Relaxed structures from a DFT study of Ni at the Σ3 (111)[1-10] symmetric tilt grain boundary in bcc Mo

They can include metastable forms and reference structures, such as a clean host or a free molecule. Learned potentials proposed many of the starting structures, and made any amorphous part.

A periodic cell (127 Mo and 1 Ni atoms), relaxed in r2SCAN:
128
Lattice="12.6031 0 0 0 12.6031 0 0 0 12.6031" pbc="T T T"
Ni -0.001 0.002 0
Mo 3.096 0.001 -0.001
Mo 6.301 0.001 0
Mo 9.507 0 0
Mo 0 3.097 -0.001
Mo 6.301 3.15 -0.001
Mo 9.456 3.147 0
Mo 0 6.302 0
Mo 3.149 6.303 -0.001
Mo 6.301 6.302 0
Mo 9.453 6.302 0
Mo -0.001 9.507 0
Mo 3.147 9.457 -0.001
Mo 6.301 9.454 0
Mo 9.455 9.456 0.001
Mo 1.578 1.579 1.578
Mo 4.723 1.575 1.573
Mo 7.878 1.574 1.574
Mo 11.024 1.58 1.578
Mo 1.574 4.725 1.573
Mo 4.724 4.726 1.574
Mo 7.879 4.725 1.573
Mo 11.03 4.725 1.573
Mo 1.573 7.879 1.573
Mo 4.724 7.879 1.574
Mo 7.879 7.879 1.573
Mo 11.029 7.878 1.573
Mo 1.579 11.026 1.578
Mo 4.724 11.031 1.573
Mo 7.878 11.03 1.573
Mo 11.023 11.023 1.579
Mo -0.001 0 3.095
Mo 3.148 0.001 3.148
Mo 6.301 0.001 3.148
Mo 9.455 0.001 3.147
Mo 0.001 3.148 3.147
Mo 6.301 3.15 3.149
Mo 0 6.302 3.148
Mo 3.149 6.302 3.149
Mo 9.454 6.302 3.15
Mo 0 9.457 3.147
Mo 6.301 9.454 3.149
Mo 3.153 3.153 3.152
Mo 9.451 3.153 3.153
Mo 6.301 6.302 3.153
Mo 3.153 9.451 3.152
Mo 9.45 9.452 3.153
Mo 1.573 1.575 4.724
Mo 4.724 1.575 4.724
Mo 7.879 1.575 4.724
Mo 11.03 1.574 4.724
Mo 1.574 4.725 4.724
Mo 4.725 4.726 4.725
Mo 7.878 4.725 4.725
Mo 11.029 4.725 4.724
Mo 1.574 7.88 4.723
Mo 4.724 7.879 4.725
Mo 7.878 7.879 4.725
Mo 11.029 7.879 4.724
Mo 1.573 11.03 4.724
Mo 4.724 11.03 4.723
Mo 7.878 11.03 4.724
Mo 11.029 11.03 4.725
Mo 0 0.001 6.301
Mo 3.148 0.001 6.302
Mo 6.301 0.001 6.301
Mo 9.455 0.001 6.301
Mo 0 3.15 6.301
Mo 3.149 3.15 6.301
Mo 6.301 3.155 6.301
Mo 9.453 3.15 6.302
Mo 0 6.302 6.301
Mo 3.154 6.302 6.301
Mo 6.301 6.302 6.301
Mo 9.448 6.302 6.301
Mo 6.302 9.449 6.301
Mo 0 9.455 6.301
Mo 3.149 9.454 6.301
Mo 9.453 9.454 6.301
Mo 1.573 1.574 7.878
Mo 4.724 1.575 7.878
Mo 7.879 1.575 7.879
Mo 11.03 1.574 7.878
Mo 1.573 4.725 7.879
Mo 4.725 4.725 7.878
Mo 7.878 4.726 7.878
Mo 11.029 4.724 7.879
Mo 1.573 7.879 7.878
Mo 4.724 7.879 7.878
Mo 7.878 7.878 7.878
Mo 11.029 7.879 7.879
Mo 1.573 11.03 7.879
Mo 4.724 11.03 7.878
Mo 7.879 11.029 7.878
Mo 11.03 11.03 7.879
Mo 3.152 3.153 9.449
Mo 6.301 6.302 9.45
Mo 3.152 9.451 9.449
Mo 0 0.001 9.508
Mo 3.148 0.001 9.455
Mo 6.301 0.001 9.455
Mo 9.455 0.001 9.455
Mo 0 3.148 9.455
Mo 6.301 3.15 9.453
Mo 9.45 3.153 9.451
Mo -0.001 6.302 9.454
Mo 3.149 6.302 9.453
Mo 9.453 6.302 9.454
Mo 6.301 9.454 9.454
Mo 9.45 9.451 9.45
Mo 12.602 9.456 9.456
Mo 1.58 1.581 11.023
Mo 4.725 1.574 11.029
Mo 7.879 1.573 11.03
Mo 11.024 1.578 11.024
Mo 1.574 4.726 11.029
Mo 4.724 4.725 11.029
Mo 7.879 4.725 11.028
Mo 11.029 4.725 11.029
Mo 1.573 7.879 11.029
Mo 4.724 7.879 11.029
Mo 7.878 7.879 11.028
Mo 11.029 7.879 11.029
Mo 1.578 11.024 11.025
Mo 4.725 11.03 11.029
Mo 7.879 11.029 11.029
Mo 11.025 11.025 11.024
Mo 3.148 3.148 12.602

A periodic cell (128 Mo and 1 Ni atoms), relaxed in r2SCAN:
129
Lattice="12.6031 0 0 0 12.6031 0 0 0 12.6031" pbc="T T T"
Mo 9.442 -0.001 0.002
Mo 12.589 0.005 0.002
Mo 6.124 2.776 0.009
Mo 9.424 3.146 0.002
Mo 3.126 3.153 0.004
Mo 12.586 3.158 0.002
Mo 3.125 6.306 0.003
Mo 9.422 6.312 0
Mo 12.585 6.301 0.002
Mo 6.123 6.679 0.008
Mo 3.125 9.471 0.002
Mo 6.299 9.533 0.003
Mo 9.443 9.459 0.001
Mo 12.589 9.456 0.002
Mo 6.298 12.529 0.003
Mo 3.125 12.592 0.002
Mo 4.672 1.517 1.62
Mo 1.565 1.58 1.578
Mo 7.883 1.551 1.601
Mo 11.027 1.578 1.57
Mo 1.595 4.731 1.574
Mo 4.757 4.729 1.583
Mo 11.055 4.73 1.577
Mo 1.565 7.881 1.579
Mo 4.672 7.943 1.618
Mo 7.882 7.91 1.601
Mo 11.027 7.882 1.571
Mo 1.558 11.031 1.577
Mo 4.706 11.032 1.592
Mo 7.881 11.031 1.587
Mo 11.023 11.033 1.577
Mo 8.054 4.732 1.949
Mo 3.134 -0.001 3.167
Mo 9.454 0.001 3.156
Mo 12.598 0.002 3.153
Mo 6.298 3.131 3.179
Mo 9.507 3.116 3.214
Mo 0.012 3.154 3.152
Mo 3.153 3.16 3.156
Mo 0.012 6.306 3.151
Mo 3.153 6.301 3.156
Mo 6.299 6.329 3.18
Mo 9.507 6.345 3.212
Mo 3.135 9.46 3.167
Mo 6.3 9.472 3.164
Mo 9.456 9.46 3.155
Mo 12.598 9.457 3.152
Mo 6.298 12.592 3.165
Mo 1.582 1.579 4.731
Mo 4.727 1.576 4.732
Mo 7.883 1.568 4.742
Mo 11.046 1.567 4.731
Mo 1.592 4.73 4.727
Mo 4.737 4.73 4.732
Mo 11.055 4.73 4.741
Mo 1.583 7.881 4.731
Mo 4.726 7.884 4.731
Mo 7.883 7.893 4.743
Mo 11.046 7.895 4.731
Mo 1.577 11.032 4.728
Mo 4.728 11.032 4.736
Mo 7.884 11.031 4.733
Mo 11.036 11.032 4.728
Mo 7.884 4.73 4.805
Mo 0.001 0.005 6.303
Mo 3.147 0.004 6.304
Mo 6.297 0 6.304
Mo 6.3 3.146 6.305
Mo 9.476 3.14 6.303
Mo 0.021 3.154 6.303
Mo 3.159 3.156 6.304
Mo 0.02 6.306 6.303
Mo 3.159 6.304 6.304
Mo 6.3 6.315 6.305
Mo 9.476 6.32 6.303
Mo 0.001 9.456 6.304
Mo 3.146 9.456 6.304
Mo 6.298 9.461 6.305
Mo 9.454 9.464 6.304
Mo 9.453 12.599 6.303
Mo 7.883 4.73 7.799
Mo 1.583 1.58 7.877
Mo 4.726 1.576 7.876
Mo 7.882 1.569 7.864
Mo 11.046 1.566 7.875
Mo 1.592 4.731 7.879
Mo 4.737 4.731 7.876
Mo 11.056 4.73 7.864
Mo 1.584 7.881 7.877
Mo 4.727 7.884 7.877
Mo 7.883 7.892 7.864
Mo 11.048 7.895 7.873
Mo 1.577 11.032 7.879
Mo 4.729 11.031 7.872
Mo 7.884 11.031 7.873
Mo 11.036 11.032 7.88
Mo 3.134 0 9.441
Mo 6.299 3.131 9.431
Mo 9.51 3.111 9.39
Mo 6.299 6.329 9.429
Mo 9.51 6.349 9.391
Mo 3.134 9.459 9.441
Mo 6.298 9.47 9.445
Mo 6.297 12.591 9.444
Mo 9.454 0 9.451
Mo 12.599 0.002 9.455
Mo 0.013 3.154 9.454
Mo 3.153 3.161 9.454
Mo 0.013 6.306 9.455
Mo 3.154 6.298 9.454
Mo 9.454 9.461 9.451
Mo 12.598 9.457 9.454
Mo 8.062 4.731 10.646
Mo 4.673 1.517 10.99
Mo 1.566 1.58 11.028
Mo 7.88 1.554 11.007
Mo 11.027 1.577 11.035
Mo 1.593 4.73 11.034
Mo 4.754 4.731 11.023
Mo 11.055 4.731 11.028
Mo 1.565 7.881 11.029
Mo 4.673 7.944 10.991
Mo 7.881 7.907 11.006
Mo 11.028 7.883 11.036
Mo 1.558 11.031 11.031
Mo 4.705 11.032 11.016
Mo 7.881 11.032 11.02
Mo 11.022 11.032 11.032
Ni 7.09 4.727 12.593

A periodic cell (120 Mo and 1 Ni atoms), relaxed in r2SCAN with the first 20 atoms held:
121
Lattice="8.9117 0 0 4.4559 7.7178 0 0 0 27.8113" pbc="T T T"
Mo 3.343 1.931 0.007
Mo 7.799 1.931 0.007
Mo 5.571 5.79 0.007
Mo 10.027 5.79 0.007
Mo 1.059 0.777 1.217
Mo 5.514 0.777 1.217
Mo 3.287 4.636 1.217
Mo 7.742 4.636 1.217
Mo 5.517 3.34 1.918
Mo 9.973 3.34 1.918
Mo 7.745 7.199 1.918
Mo 12.201 7.199 1.918
Mo 5.622 3.091 25.906
Mo 10.078 3.091 25.906
Mo 7.85 6.95 25.906
Mo 12.306 6.95 25.906
Mo 1.17 0.511 26.603
Mo 5.626 0.511 26.603
Mo 3.398 4.37 26.603
Mo 7.854 4.37 26.603
Mo 3.287 2.059 2.845
Mo 7.742 2.059 2.845
Mo 5.515 5.917 2.845
Mo 9.97 5.917 2.842
Mo 1.065 0.762 3.773
Mo 5.52 0.762 3.776
Mo 3.292 4.62 3.776
Mo 7.748 4.62 3.776
Mo 5.518 3.338 4.655
Mo 9.974 3.34 4.653
Mo 7.748 7.196 4.654
Mo 12.2 7.196 4.654
Mo 3.292 2.046 5.554
Mo 7.747 2.046 5.554
Mo 5.519 5.903 5.554
Mo 9.975 5.903 5.551
Mo 1.066 0.755 6.463
Mo 5.521 0.757 6.473
Mo 3.295 4.614 6.472
Mo 7.748 4.614 6.472
Mo 5.523 3.326 7.376
Mo 9.979 3.334 7.371
Mo 7.758 7.181 7.369
Mo 12.199 7.181 7.37
Mo 3.301 2.041 8.282
Mo 7.747 2.041 8.282
Mo 5.524 5.89 8.283
Mo 9.98 5.895 8.28
Mo 1.068 0.747 9.124
Mo 5.525 0.742 9.198
Mo 3.294 4.605 9.198
Mo 7.756 4.606 9.198
Mo 5.529 3.308 10.088
Mo 9.984 3.338 10.071
Mo 7.781 7.156 10.066
Mo 12.187 7.156 10.068
Mo 3.308 2.031 10.986
Mo 7.748 2.03 10.987
Mo 5.528 5.87 10.984
Mo 9.986 5.877 11.035
Mo 1.073 0.735 11.658
Mo 5.533 0.729 11.961
Mo 3.308 4.582 11.958
Mo 7.756 4.582 11.959
Mo 5.531 3.298 12.682
Mo 9.989 3.275 12.691
Mo 7.749 7.159 12.655
Mo 12.233 7.161 12.669
Ni 1.105 0.635 13.912
Mo 3.365 1.945 13.912
Mo 7.768 1.949 13.908
Mo 5.569 5.753 13.918
Mo 10.024 5.79 13.913
Mo 5.603 3.128 15.14
Mo 7.814 7.004 15.134
Mo 12.3 7.004 15.147
Mo 10.058 3.121 15.169
Mo 5.604 0.565 15.866
Mo 3.38 4.417 15.862
Mo 7.828 4.417 15.862
Mo 1.153 0.55 16.165
Mo 3.391 1.84 16.838
Mo 7.826 1.841 16.839
Mo 5.61 5.685 16.834
Mo 10.063 5.7 16.788
Mo 5.609 3.124 17.735
Mo 10.066 3.15 17.757
Mo 7.862 6.966 17.752
Mo 12.27 6.966 17.754
Mo 5.613 0.539 18.625
Mo 3.383 4.403 18.624
Mo 7.843 4.403 18.625
Mo 1.158 0.54 18.699
Mo 3.392 1.83 19.541
Mo 7.837 1.83 19.54
Mo 5.615 5.679 19.54
Mo 10.07 5.686 19.542
Mo 5.616 3.107 20.446
Mo 10.072 3.116 20.454
Mo 7.851 6.962 20.451
Mo 12.293 6.962 20.452
Mo 5.618 0.531 21.35
Mo 3.392 4.389 21.35
Mo 1.162 0.531 21.358
Mo 7.844 4.389 21.35
Mo 3.393 1.809 22.268
Mo 7.847 1.809 22.268
Mo 5.62 5.667 22.268
Mo 10.076 5.669 22.27
Mo 5.622 3.093 23.167
Mo 10.078 3.095 23.169
Mo 7.851 6.951 23.17
Mo 12.304 6.951 23.169
Mo 1.165 0.525 24.049
Mo 5.621 0.525 24.047
Mo 3.393 4.383 24.047
Mo 7.849 4.383 24.047
Mo 3.397 1.798 24.977
Mo 7.853 1.798 24.978
Mo 5.625 5.656 24.978
Mo 10.081 5.657 24.98

A periodic cell (119 Mo and 1 Ni atoms), relaxed in r2SCAN with the first 20 atoms held:
120
Lattice="8.9117 0 0 4.4559 7.7178 0 0 0 27.8113" pbc="T T T"
Mo 3.343 1.931 0.007
Mo 7.799 1.931 0.007
Mo 5.571 5.79 0.007
Mo 10.027 5.79 0.007
Mo 1.059 0.777 1.217
Mo 5.514 0.777 1.217
Mo 3.287 4.636 1.217
Mo 7.742 4.636 1.217
Mo 5.517 3.34 1.918
Mo 9.973 3.34 1.918
Mo 7.745 7.199 1.918
Mo 12.201 7.199 1.918
Mo 5.622 3.091 25.906
Mo 10.078 3.091 25.906
Mo 7.85 6.95 25.906
Mo 12.306 6.95 25.906
Mo 1.17 0.511 26.603
Mo 5.626 0.511 26.603
Mo 3.398 4.37 26.603
Mo 7.854 4.37 26.603
Mo 3.284 2.064 2.866
Mo 7.74 2.064 2.866
Mo 5.512 5.924 2.866
Mo 9.969 5.923 2.866
Mo 1.06 0.77 3.799
Mo 5.515 0.771 3.798
Mo 3.288 4.63 3.797
Mo 7.743 4.63 3.798
Mo 5.512 3.35 4.693
Mo 9.968 3.351 4.694
Mo 7.74 7.208 4.692
Mo 12.196 7.208 4.693
Mo 3.283 2.062 5.599
Mo 7.739 2.062 5.598
Mo 5.511 5.918 5.601
Mo 9.967 5.92 5.598
Mo 1.055 0.774 6.52
Mo 5.511 0.774 6.519
Mo 3.283 4.633 6.523
Mo 7.739 4.633 6.521
Mo 5.511 3.347 7.438
Mo 9.966 3.348 7.432
Mo 7.739 7.208 7.43
Mo 12.195 7.208 7.431
Mo 3.284 2.065 8.356
Mo 7.737 2.064 8.355
Mo 5.51 5.919 8.356
Mo 9.966 5.922 8.353
Mo 1.055 0.773 9.261
Mo 5.507 0.783 9.256
Mo 3.288 4.634 9.262
Mo 7.729 4.635 9.26
Mo 7.739 7.196 10.145
Mo 12.196 7.194 10.148
Mo 5.511 3.343 10.182
Mo 9.969 3.345 10.151
Mo 3.293 2.078 11.096
Mo 7.725 2.073 11.084
Mo 5.506 5.899 11.111
Mo 9.965 5.92 11.079
Mo 1.06 0.763 11.998
Mo 5.511 0.791 12.003
Mo 7.709 4.611 12.043
Mo 3.322 4.605 12.066
Mo 9.952 3.336 12.719
Mo 7.735 7.226 12.722
Mo 12.188 7.235 12.722
Mo 5.527 3.307 12.926
Mo 3.362 1.945 13.907
Mo 7.757 1.953 13.894
Mo 5.565 5.789 13.915
Mo 10.023 5.789 13.877
Mo 10.086 3.088 15.125
Mo 7.861 6.933 15.129
Mo 12.306 6.931 15.126
Ni 5.608 3.095 15.321
Mo 5.631 0.551 15.685
Mo 3.41 4.363 15.73
Mo 7.831 4.351 15.702
Mo 1.169 0.519 15.771
Mo 3.449 1.82 16.712
Mo 7.804 1.824 16.703
Mo 5.628 5.604 16.719
Mo 10.083 5.654 16.757
Mo 5.627 3.086 17.738
Mo 10.077 3.092 17.66
Mo 7.858 6.946 17.656
Mo 12.304 6.95 17.658
Mo 1.171 0.512 18.537
Mo 5.629 0.519 18.567
Mo 3.406 4.361 18.567
Mo 7.849 4.359 18.568
Mo 3.39 1.794 19.466
Mo 7.864 1.794 19.467
Mo 5.627 5.666 19.463
Mo 10.083 5.657 19.459
Mo 5.627 3.083 20.409
Mo 10.084 3.08 20.388
Mo 7.853 6.942 20.386
Mo 12.313 6.941 20.387
Mo 1.172 0.508 21.299
Mo 5.627 0.508 21.296
Mo 3.398 4.371 21.296
Mo 7.856 4.371 21.296
Mo 3.398 1.792 22.221
Mo 7.856 1.792 22.22
Mo 5.628 5.653 22.222
Mo 10.083 5.653 22.221
Mo 5.628 3.08 23.125
Mo 10.083 3.081 23.121
Mo 7.857 6.939 23.122
Mo 12.31 6.939 23.122
Mo 1.169 0.516 24.025
Mo 5.625 0.515 24.027
Mo 3.396 4.375 24.027
Mo 7.854 4.374 24.028
Mo 3.399 1.793 24.954
Mo 7.856 1.793 24.954
Mo 5.627 5.652 24.953
Mo 10.083 5.651 24.953

A periodic cell (119 Mo and 1 Ni atoms), relaxed in r2SCAN with the first 20 atoms held:
120
Lattice="8.9117 0 0 4.4559 7.7178 0 0 0 27.8113" pbc="T T T"
Mo 3.343 1.931 0.007
Mo 7.799 1.931 0.007
Mo 5.571 5.79 0.007
Mo 10.027 5.79 0.007
Mo 1.059 0.777 1.217
Mo 5.514 0.777 1.217
Mo 3.287 4.636 1.217
Mo 7.742 4.636 1.217
Mo 5.517 3.34 1.918
Mo 9.973 3.34 1.918
Mo 7.745 7.199 1.918
Mo 12.201 7.199 1.918
Mo 5.622 3.091 25.906
Mo 10.078 3.091 25.906
Mo 7.85 6.95 25.906
Mo 12.306 6.95 25.906
Mo 1.17 0.511 26.603
Mo 5.626 0.511 26.603
Mo 3.398 4.37 26.603
Mo 7.854 4.37 26.603
Mo 3.285 2.064 2.869
Mo 7.742 2.064 2.868
Mo 5.514 5.923 2.869
Mo 9.969 5.923 2.869
Mo 1.062 0.771 3.798
Mo 5.517 0.771 3.796
Mo 3.29 4.631 3.795
Mo 7.746 4.631 3.795
Mo 5.515 3.351 4.698
Mo 9.971 3.352 4.7
Mo 7.744 7.209 4.7
Mo 12.198 7.21 4.699
Mo 3.286 2.062 5.6
Mo 7.744 2.062 5.599
Mo 5.514 5.922 5.602
Mo 9.971 5.921 5.6
Mo 1.06 0.776 6.522
Mo 5.516 0.774 6.527
Mo 3.287 4.637 6.525
Mo 7.745 4.637 6.526
Mo 5.516 3.349 7.413
Mo 9.971 3.347 7.436
Mo 7.743 7.211 7.433
Mo 12.201 7.211 7.434
Mo 3.28 2.06 8.357
Mo 7.753 2.06 8.357
Mo 5.517 5.933 8.355
Mo 9.973 5.923 8.362
Mo 1.062 0.775 9.286
Mo 5.515 0.787 9.257
Mo 3.298 4.633 9.255
Mo 7.734 4.634 9.254
Mo 5.519 3.347 10.084
Mo 9.975 3.35 10.167
Mo 7.746 7.197 10.161
Mo 12.203 7.196 10.163
Mo 3.333 2.093 11.108
Mo 7.703 2.091 11.103
Mo 5.516 5.864 11.12
Mo 9.972 5.923 11.064
Mo 1.068 0.77 12.05
Mo 5.519 0.785 12.085
Mo 3.33 4.618 12.133
Mo 7.714 4.623 12.127
Ni 5.521 3.316 12.503
Mo 9.972 3.36 12.692
Mo 7.754 7.207 12.695
Mo 12.191 7.207 12.696
Mo 3.368 1.936 13.915
Mo 7.8 1.927 13.908
Mo 5.576 5.738 13.933
Mo 10.031 5.787 13.943
Mo 5.615 3.123 14.897
Mo 10.095 3.067 15.1
Mo 7.836 6.928 15.101
Mo 12.339 6.92 15.1
Mo 1.169 0.522 15.826
Mo 5.628 0.559 15.75
Mo 3.419 4.361 15.812
Mo 7.828 4.356 15.789
Mo 3.423 1.798 16.722
Mo 7.836 1.802 16.714
Mo 5.632 5.638 16.742
Mo 10.086 5.655 16.741
Mo 5.628 3.085 17.639
Mo 10.081 3.09 17.678
Mo 7.861 6.948 17.672
Mo 12.306 6.95 17.674
Mo 1.174 0.513 18.562
Mo 5.632 0.515 18.562
Mo 3.406 4.362 18.565
Mo 7.855 4.361 18.563
Mo 3.404 1.799 19.466
Mo 7.854 1.8 19.465
Mo 5.63 5.655 19.467
Mo 10.085 5.657 19.469
Mo 5.629 3.084 20.384
Mo 10.085 3.084 20.392
Mo 7.856 6.941 20.39
Mo 12.314 6.941 20.391
Mo 1.173 0.509 21.302
Mo 5.628 0.509 21.299
Mo 3.401 4.369 21.302
Mo 7.857 4.369 21.301
Mo 3.403 1.793 22.223
Mo 7.856 1.793 22.222
Mo 5.629 5.651 22.224
Mo 10.085 5.652 22.224
Mo 5.629 3.079 23.13
Mo 10.084 3.08 23.131
Mo 7.857 6.939 23.129
Mo 12.312 6.94 23.13
Mo 1.169 0.516 24.023
Mo 5.626 0.515 24.025
Mo 3.398 4.374 24.025
Mo 7.854 4.374 24.025
Mo 3.4 1.793 24.957
Mo 7.856 1.793 24.957
Mo 5.628 5.652 24.956
Mo 10.083 5.652 24.957

A periodic cell (119 Mo and 1 Ni atoms), relaxed in r2SCAN with the first 20 atoms held:
120
Lattice="8.9117 0 0 4.4559 7.7178 0 0 0 27.8113" pbc="T T T"
Mo 3.343 1.931 0.007
Mo 7.799 1.931 0.007
Mo 5.571 5.79 0.007
Mo 10.027 5.79 0.007
Mo 1.059 0.777 1.217
Mo 5.514 0.777 1.217
Mo 3.287 4.636 1.217
Mo 7.742 4.636 1.217
Mo 5.517 3.34 1.918
Mo 9.973 3.34 1.918
Mo 7.745 7.199 1.918
Mo 12.201 7.199 1.918
Mo 5.622 3.091 25.906
Mo 10.078 3.091 25.906
Mo 7.85 6.95 25.906
Mo 12.306 6.95 25.906
Mo 1.17 0.511 26.603
Mo 5.626 0.511 26.603
Mo 3.398 4.37 26.603
Mo 7.854 4.37 26.603
Mo 3.285 2.062 2.86
Mo 7.742 2.062 2.86
Mo 5.513 5.921 2.861
Mo 9.969 5.921 2.86
Mo 1.062 0.767 3.793
Mo 5.518 0.768 3.793
Mo 3.29 4.627 3.794
Mo 7.746 4.627 3.794
Mo 5.515 3.346 4.682
Mo 9.97 3.346 4.683
Mo 7.743 7.205 4.684
Mo 12.198 7.205 4.684
Mo 3.286 2.055 5.588
Mo 7.744 2.055 5.589
Mo 5.515 5.915 5.588
Mo 9.971 5.914 5.588
Mo 1.06 0.769 6.509
Mo 5.516 0.769 6.508
Mo 3.288 4.627 6.508
Mo 7.743 4.627 6.508
Mo 5.516 3.341 7.415
Mo 9.972 3.34 7.42
Mo 7.743 7.201 7.418
Mo 12.201 7.2 7.419
Mo 3.288 2.055 8.336
Mo 7.746 2.055 8.336
Mo 5.516 5.915 8.336
Mo 9.972 5.914 8.334
Mo 5.517 0.768 9.244
Mo 3.292 4.623 9.245
Mo 7.742 4.623 9.244
Mo 1.06 0.767 9.255
Mo 5.52 3.331 10.119
Mo 9.974 3.329 10.136
Mo 7.747 7.19 10.133
Mo 12.203 7.191 10.135
Mo 3.287 2.046 11.076
Mo 7.749 2.047 11.078
Mo 5.518 5.917 11.074
Mo 9.975 5.906 11.061
Mo 1.064 0.755 12.027
Mo 5.521 0.763 11.99
Mo 3.3 4.609 11.983
Mo 7.742 4.608 11.987
Mo 5.514 3.342 12.686
Mo 9.977 3.353 12.732
Mo 7.775 7.17 12.703
Mo 12.178 7.169 12.719
Mo 10.022 5.794 13.884
Mo 3.313 1.91 13.961
Mo 7.808 1.922 13.954
Mo 5.571 5.844 13.97
Mo 10.064 3.048 15.145
Mo 5.617 3.1 15.107
Mo 7.815 6.992 15.135
Mo 12.336 7.006 15.144
Mo 5.615 0.524 15.843
Mo 3.372 4.405 15.819
Mo 7.858 4.404 15.83
Ni 1.168 0.529 15.975
Mo 5.622 5.647 16.749
Mo 10.079 5.668 16.715
Mo 3.418 1.82 16.757
Mo 7.823 1.823 16.762
Mo 5.618 3.106 17.71
Mo 10.077 3.064 17.69
Mo 7.819 6.974 17.691
Mo 12.335 6.974 17.692
Mo 1.169 0.518 18.613
Mo 5.623 0.517 18.576
Mo 3.391 4.383 18.573
Mo 7.855 4.383 18.574
Mo 3.395 1.808 19.49
Mo 7.851 1.808 19.49
Mo 5.623 5.668 19.491
Mo 10.08 5.666 19.463
Mo 5.624 3.092 20.402
Mo 10.079 3.093 20.408
Mo 7.854 6.948 20.409
Mo 12.305 6.949 20.408
Mo 1.169 0.517 21.317
Mo 5.624 0.513 21.314
Mo 3.393 4.377 21.312
Mo 7.856 4.377 21.313
Mo 3.4 1.8 22.233
Mo 7.851 1.8 22.233
Mo 5.625 5.655 22.234
Mo 10.081 5.657 22.234
Mo 5.625 3.085 23.138
Mo 10.082 3.084 23.14
Mo 7.852 6.944 23.141
Mo 12.31 6.944 23.14
Mo 1.168 0.518 24.031
Mo 5.624 0.518 24.03
Mo 3.395 4.378 24.03
Mo 7.852 4.378 24.03
Mo 3.4 1.795 24.964
Mo 7.853 1.795 24.964
Mo 5.627 5.652 24.964
Mo 10.083 5.653 24.961

A periodic cell (119 Mo and 1 Ni atoms), relaxed in r2SCAN with the first 20 atoms held:
120
Lattice="8.9117 0 0 4.4559 7.7178 0 0 0 27.8113" pbc="T T T"
Mo 3.343 1.931 0.007
Mo 7.799 1.931 0.007
Mo 5.571 5.79 0.007
Mo 10.027 5.79 0.007
Mo 1.059 0.777 1.217
Mo 5.514 0.777 1.217
Mo 3.287 4.636 1.217
Mo 7.742 4.636 1.217
Mo 5.517 3.34 1.918
Mo 9.973 3.34 1.918
Mo 7.745 7.199 1.918
Mo 12.201 7.199 1.918
Mo 5.622 3.091 25.906
Mo 10.078 3.091 25.906
Mo 7.85 6.95 25.906
Mo 12.306 6.95 25.906
Mo 1.17 0.511 26.603
Mo 5.626 0.511 26.603
Mo 3.398 4.37 26.603
Mo 7.854 4.37 26.603
Mo 3.287 2.063 2.858
Mo 7.74 2.063 2.858
Mo 5.513 5.921 2.859
Mo 9.969 5.921 2.862
Mo 1.061 0.769 3.792
Mo 5.518 0.767 3.793
Mo 3.29 4.627 3.793
Mo 7.746 4.627 3.793
Mo 5.515 3.347 4.684
Mo 9.971 3.345 4.681
Mo 7.742 7.206 4.682
Mo 12.2 7.206 4.682
Mo 3.289 2.057 5.589
Mo 7.74 2.058 5.589
Mo 5.515 5.914 5.588
Mo 9.971 5.916 5.588
Mo 1.06 0.771 6.504
Mo 5.516 0.766 6.509
Mo 3.284 4.631 6.509
Mo 7.748 4.631 6.509
Mo 5.517 3.342 7.42
Mo 9.973 3.345 7.414
Mo 7.746 7.199 7.415
Mo 12.198 7.198 7.414
Mo 3.289 2.055 8.333
Mo 7.745 2.056 8.331
Mo 5.517 5.916 8.332
Mo 9.972 5.917 8.359
Mo 1.06 0.769 9.209
Mo 3.284 4.627 9.248
Mo 7.75 4.627 9.249
Mo 5.517 0.763 9.251
Mo 5.521 3.328 10.113
Mo 9.974 3.3 10.131
Mo 7.716 7.21 10.132
Mo 12.233 7.211 10.13
Mo 3.311 2.066 11.068
Mo 7.727 2.064 11.073
Mo 5.518 5.88 11.06
Mo 9.973 5.914 11.109
Ni 1.066 0.765 11.843
Mo 5.524 0.731 12.008
Mo 3.283 4.616 11.981
Mo 7.766 4.616 11.991
Mo 5.518 3.328 12.714
Mo 9.985 3.287 12.688
Mo 7.692 7.203 12.678
Mo 12.263 7.194 12.675
Mo 3.305 1.913 13.863
Mo 7.846 1.904 13.862
Mo 5.569 5.796 13.868
Mo 10.028 5.778 13.942
Mo 5.627 3.08 15.134
Mo 10.074 3.129 15.12
Mo 7.871 6.944 15.091
Mo 12.276 6.943 15.097
Mo 1.164 0.525 15.796
Mo 5.619 0.534 15.841
Mo 3.4 4.382 15.831
Mo 7.839 4.382 15.834
Mo 3.389 1.805 16.746
Mo 7.857 1.803 16.75
Mo 5.621 5.669 16.743
Mo 10.078 5.668 16.761
Mo 5.621 3.097 17.703
Mo 10.077 3.097 17.69
Mo 7.847 6.955 17.687
Mo 12.306 6.955 17.687
Mo 1.169 0.515 18.568
Mo 5.623 0.52 18.577
Mo 3.399 4.375 18.579
Mo 7.849 4.375 18.579
Mo 3.395 1.804 19.485
Mo 7.853 1.804 19.485
Mo 5.624 5.664 19.486
Mo 10.08 5.664 19.488
Mo 5.624 3.088 20.406
Mo 10.08 3.087 20.404
Mo 7.851 6.948 20.402
Mo 12.309 6.948 20.402
Mo 1.169 0.513 21.312
Mo 5.625 0.514 21.314
Mo 3.397 4.373 21.313
Mo 7.852 4.373 21.314
Mo 3.396 1.796 22.233
Mo 7.854 1.795 22.234
Mo 5.625 5.656 22.233
Mo 10.081 5.655 22.233
Mo 5.626 3.083 23.14
Mo 10.082 3.083 23.138
Mo 7.854 6.941 23.139
Mo 12.31 6.941 23.139
Mo 1.168 0.518 24.029
Mo 5.624 0.518 24.029
Mo 3.396 4.377 24.029
Mo 7.852 4.377 24.029
Mo 3.398 1.794 24.962
Mo 7.855 1.794 24.962
Mo 5.627 5.653 24.962
Mo 10.082 5.653 24.962
